Relaxed structures: Fm-3m Rb2Se(110) on Pm-3m BaSnO3(110)

1 cell of Rb2Se(110) on 2 of BaSnO3(110), with [1-10] along [1-10]; the film is strained by +3.2% and +3.2% in the plane and −2.6% along its normal. The learned potential PET-MAD placed the film on the substrate, for up to three pairs of terminations. DFT then relaxed up to 6 Å on each side of the interface, with the rest of the substrate held and the rest of the film rigid, and the same atoms of each slab alone.

The interface (14 Ba, 42 O, 14 Rb, 7 Se and 14 Sn atoms), relaxed in r2SCAN+rVV10:
91
Lattice="0 5.8312 0 -8.2465 0 0 0 0 51.2" pbc="T T F"
O -6.184 4.471 6.558
O -2.061 4.471 6.558
Ba -8.245 5.684 7.566
Ba -4.122 5.684 7.566
O -8.245 2.621 7.71
O -4.122 2.621 7.71
Sn -6.183 2.974 7.807
Sn -2.06 2.974 7.807
O -6.185 1.304 9.005
O -2.061 1.304 9.005
O -6.188 4.23 9.378
O -2.065 4.23 9.378
O -4.124 0.017 10.637
O -0.001 0.017 10.637
Sn -6.185 5.826 10.641
Sn -2.062 5.826 10.641
Ba -4.126 2.889 10.688
Ba -0.003 2.889 10.688
O -6.185 1.458 12.11
O -2.062 1.458 12.11
O -6.185 4.373 12.11
O -2.062 4.373 12.11
Ba -4.123 0 13.568
Ba 0 0 13.568
Sn -6.185 2.916 13.568
O -4.123 2.916 13.568
Sn -2.062 2.916 13.568
O 0 2.916 13.568
O -6.185 1.458 15.026
O -2.062 1.458 15.026
O -6.185 4.373 15.026
O -2.062 4.373 15.026
Sn -6.185 0 16.483
O -4.123 0 16.483
Sn -2.062 0 16.483
O 0 0 16.483
Ba -4.123 2.916 16.483
Ba 0 2.916 16.483
O -6.185 1.458 17.941
O -2.062 1.458 17.941
O -6.185 4.373 17.941
O -2.062 4.373 17.941
Ba -4.123 0 19.399
Ba 0 0 19.399
Sn -6.185 2.916 19.399
O -4.123 2.916 19.399
Sn -2.062 2.916 19.399
O 0 2.916 19.399
O -6.185 1.458 20.857
O -2.062 1.458 20.857
O -6.185 4.373 20.857
O -2.062 4.373 20.857
O -8.243 0.021 22.325
O -4.127 0.021 22.325
Sn -2.062 0.016 22.304
Ba -8.217 2.9 22.318
Ba -4.153 2.9 22.318
Sn -6.185 5.807 22.329
O -2.062 4.318 23.623
O -6.185 4.251 23.669
O -6.185 1.368 23.903
O -2.062 1.381 23.88
Sn -2.062 3.026 25.142
Ba -8.186 5.766 25.228
Ba -4.183 5.767 25.228
O -4.07 2.724 25.258
O -0.053 2.723 25.259
Sn -6.185 2.866 25.35
O -6.185 4.498 26.402
O -2.062 4.458 26.505
Se -6.185 1.359 27.814
Rb -8.204 3.99 28.25
Rb -4.165 3.99 28.25
Rb -4.077 1.091 30.817
Rb -0.044 1.091 30.818
Se -2.062 3.989 30.983
Se -6.183 1.069 33.617
Rb -8.213 3.988 33.614
Rb -4.159 3.988 33.614
Rb -4.09 1.073 36.367
Rb -0.036 1.073 36.367
Se -2.059 3.984 36.369
Se -6.183 1.069 39.122
Rb -8.213 3.988 39.12
Rb -4.159 3.988 39.12
Rb -4.054 1.077 41.818
Rb -0.071 1.075 41.81
Se -2.068 3.993 41.985
Se -6.194 1.082 44.414
Rb -8.073 3.999 44.637
Rb -4.318 3.993 44.627

The strained slab of Fm-3m Rb2Se(110) alone (14 Rb and 7 Se atoms), relaxed in r2SCAN+rVV10:
21
Lattice="0 5.8312 0 -8.2465 0 0 0 0 30.24" pbc="T T F"
Rb -8.071 3.945 6.852
Rb -4.317 3.939 6.859
Se -6.193 1.03 7.074
Se -2.067 3.939 9.505
Rb -4.054 1.023 9.669
Rb -0.071 1.021 9.676
Se -6.183 1.014 12.368
Rb -8.213 3.934 12.366
Rb -4.159 3.934 12.366
Rb -4.09 1.018 15.118
Rb -0.035 1.018 15.118
Se -2.059 3.93 15.121
Se -6.183 1.014 17.873
Rb -8.213 3.934 17.871
Rb -4.159 3.934 17.871
Rb -4.054 1.022 20.57
Rb -0.071 1.021 20.562
Se -2.068 3.939 20.736
Se -6.194 1.028 23.166
Rb -8.072 3.945 23.388
Rb -4.318 3.939 23.379
